Relaxed structures: C2/m Nb2Se(100) on Cmcm ZrGe2(021)

3 cells of Nb2Se(100) on 3 of ZrGe2(021), with [011] along [31-2]; the film is strained by +2.9% and −2.0% in the plane and −0.5% along its normal. The learned potential PET-MAD placed the film on the substrate, for up to three pairs of terminations. DFT then relaxed up to 6 Å on each side of the interface, with the rest of the substrate held and the rest of the film rigid, and the same atoms of each slab alone.

The interface (48 Ge, 48 Nb, 24 Se and 24 Zr atoms), relaxed in r2SCAN+rVV10:
144
Lattice="5.715 8.4493 0 -5.715 8.4493 0 0 0 40.32" pbc="T T F"
Ge -1.904 5.065 7.098
Ge 1.906 5.065 7.098
Ge 0.001 13.514 7.098
Ge -3.806 9.608 7.415
Ge 0.004 9.608 7.415
Ge 3.813 9.608 7.415
Zr -3.81 6.876 8.241
Zr 0 6.876 8.241
Zr 3.81 6.876 8.241
Zr -0.002 3.266 8.42
Zr -1.907 11.716 8.42
Zr 1.903 11.716 8.42
Ge 0.004 0.446 8.996
Ge -1.901 8.895 8.996
Ge 1.909 8.895 8.996
Ge -1.906 5.3 9.57
Ge 1.904 5.3 9.57
Ge -0.001 13.749 9.57
Ge -1.907 2.878 10.386
Ge 1.903 2.878 10.386
Ge -0.002 11.327 10.386
Ge -3.81 7.987 10.846
Ge 0 7.987 10.846
Ge 3.81 7.987 10.846
Zr -0.001 5.197 11.596
Zr -1.906 13.646 11.596
Zr 1.904 13.646 11.596
Zr -0.002 1.482 11.834
Zr -1.907 9.931 11.834
Zr 1.903 9.931 11.834
Ge -1.905 7.152 12.521
Ge 1.905 7.152 12.521
Ge 0 15.601 12.521
Ge -1.905 3.714 12.913
Ge 1.905 3.714 12.913
Ge 0 12.164 12.913
Ge -3.81 9.761 13.819
Ge 0 9.761 13.819
Ge 3.81 9.761 13.819
Ge -3.81 6.323 14.21
Ge 0 6.323 14.21
Ge 3.81 6.323 14.21
Zr -1.916 11.968 14.923
Zr 1.896 11.983 14.933
Zr 0.013 3.512 14.961
Zr -1.886 8.281 15.162
Zr 1.904 8.286 15.171
Zr -0.019 16.736 15.156
Ge -1.888 5.473 15.9
Ge 1.917 5.492 15.879
Ge -0.031 13.929 15.871
Ge -3.805 10.432 16.346
Ge -0.016 10.516 16.306
Ge 3.798 10.529 16.368
Ge -3.822 7.894 16.972
Ge 3.794 8.08 17.14
Ge 0.021 8.135 17.176
Ge -1.889 13.087 17.644
Ge 1.836 13.088 17.678
Ge 0.119 4.606 17.759
Zr -1.873 10.263 18.34
Zr 0.042 1.808 18.428
Zr 1.811 10.264 18.358
Zr -1.902 6.615 18.464
Zr 1.917 6.616 18.53
Zr -0.028 15.09 18.521
Ge -1.929 3.739 18.985
Ge 2.113 3.88 19.347
Ge -3.79 8.469 19.38
Ge -0.032 12.334 19.429
Ge 3.679 8.648 19.561
Ge -0.022 8.465 19.68
Nb 3.325 10.885 21.248
Se -1.822 5.131 21.335
Nb 1.259 13.89 21.343
Se 0.218 2.276 21.379
Nb 5.277 8.11 21.447
Nb -1.552 13.671 21.502
Nb 2.135 8.129 21.597
Nb 0.385 10.769 21.569
Se -3.585 7.926 21.727
Se 1.636 5.605 22.22
Se -2.157 11.173 22.233
Se -0.329 8.334 22.416
Nb -0.308 4.087 23.254
Nb -2.155 6.815 23.445
Nb -4.087 9.782 23.393
Nb 4.44 9.701 23.648
Nb 2.505 12.51 23.606
Nb 0.61 15.305 23.723
Nb 3.526 6.886 23.869
Nb 1.643 9.724 23.886
Nb -0.283 12.519 23.855
Nb 2.555 4.099 24.267
Nb 0.67 6.863 24.324
Nb -1.267 9.762 24.331
Se 0.585 2.645 25.329
Se -1.279 5.367 25.36
Se -3.199 8.253 25.36
Nb -0.057 0.085 26.067
Nb -1.962 2.901 26.067
Nb -3.867 5.718 26.067
Nb 2.839 8.438 26.102
Nb 0.934 11.255 26.102
Nb -0.971 14.071 26.102
Se 2.134 5.876 26.237
Se 0.229 8.693 26.237
Se -1.676 11.509 26.237
Se -0.558 3.899 28.306
Se -2.463 6.716 28.306
Se -4.368 9.532 28.306
Nb 4.455 9.786 28.448
Nb 2.55 12.602 28.448
Nb 0.645 15.418 28.448
Nb 3.535 6.871 28.486
Nb 1.631 9.687 28.486
Nb -0.274 12.504 28.486
Se 2.872 4.346 29.265
Se 0.967 7.163 29.265
Se -0.938 9.979 29.265
Nb 0.955 2.883 30.292
Nb -0.95 5.7 30.292
Nb -2.855 8.516 30.292
Nb 5.666 8.509 30.583
Nb 3.761 11.326 30.583
Nb 1.856 14.142 30.583
Nb 2.823 8.492 30.866
Nb 0.918 11.309 30.866
Nb -0.987 14.125 30.866
Nb 1.834 5.686 31.268
Nb -0.071 8.502 31.268
Nb -1.976 11.318 31.268
Se -0.067 4.212 32.376
Se -1.972 7.028 32.376
Se -3.877 9.845 32.376
Nb -0.776 1.61 32.73
Nb -2.681 4.426 32.73
Nb -4.586 7.243 32.73
Nb 4.109 7.338 33.05
Nb 2.204 10.154 33.05
Nb 0.299 12.971 33.05
Se 1.49 7.56 33.234
Se -0.415 10.376 33.234
Se -2.32 13.193 33.234

The strained slab of C2/m Nb2Se(100) alone (48 Nb and 24 Se atoms), relaxed in r2SCAN+rVV10:
72
Lattice="5.715 8.4493 0 -5.715 8.4493 0 0 0 25.6" pbc="T T F"
Se 0.125 2.211 6.841
Se -1.78 5.027 6.841
Se -3.685 7.843 6.841
Nb 5.137 8.068 7.041
Nb 3.232 10.885 7.041
Nb 1.327 13.701 7.041
Nb 2.408 8.18 7.325
Nb 0.503 10.996 7.325
Nb -1.402 13.812 7.325
Se 1.687 5.559 7.704
Se -0.218 8.375 7.704
Se -2.123 11.192 7.704
Nb -0.223 4.088 8.806
Nb -2.128 6.905 8.806
Nb -4.033 9.721 8.806
Nb 4.474 9.702 9.198
Nb 2.569 12.519 9.198
Nb 0.664 15.335 9.198
Nb 3.564 6.888 9.459
Nb 1.659 9.705 9.459
Nb -0.246 12.521 9.459
Nb 2.547 4.05 9.764
Nb 0.642 6.866 9.764
Nb -1.263 9.683 9.764
Se 0.619 2.585 10.805
Se -1.286 5.402 10.805
Se -3.191 8.218 10.805
Nb 2.846 8.417 11.627
Nb 5.665 8.512 11.592
Nb 0.941 11.233 11.627
Nb 3.76 11.329 11.592
Nb -0.964 14.049 11.627
Nb 1.855 14.145 11.592
Se 2.141 5.854 11.762
Se 0.235 8.671 11.762
Se -1.669 11.487 11.762
Se -0.551 3.878 13.832
Se -2.456 6.694 13.832
Se -4.361 9.511 13.832
Nb 3.542 6.849 14.012
Nb 1.637 9.665 14.012
Nb 4.462 9.764 13.973
Nb -0.268 12.482 14.012
Nb 2.557 12.58 13.973
Nb 0.652 15.396 13.973
Se 2.878 4.324 14.791
Se 0.973 7.141 14.791
Se -0.932 9.957 14.791
Nb 0.961 2.862 15.818
Nb -0.944 5.678 15.818
Nb -2.848 8.495 15.818
Nb 5.672 8.487 16.108
Nb 3.767 11.304 16.108
Nb 1.862 14.12 16.108
Nb 2.829 8.471 16.392
Nb 0.924 11.287 16.392
Nb -0.98 14.104 16.392
Nb 1.84 5.664 16.794
Nb -0.065 8.48 16.794
Nb -1.97 11.297 16.794
Se -0.06 4.19 17.901
Se -1.965 7.006 17.901
Se -3.87 9.823 17.901
Nb -0.769 1.588 18.255
Nb -2.674 4.405 18.255
Nb -4.579 7.221 18.255
Nb 4.116 7.316 18.576
Nb 2.211 10.132 18.576
Nb 0.306 12.949 18.576
Se 1.496 7.538 18.76
Se -0.409 10.354 18.76
Se -2.314 13.171 18.76
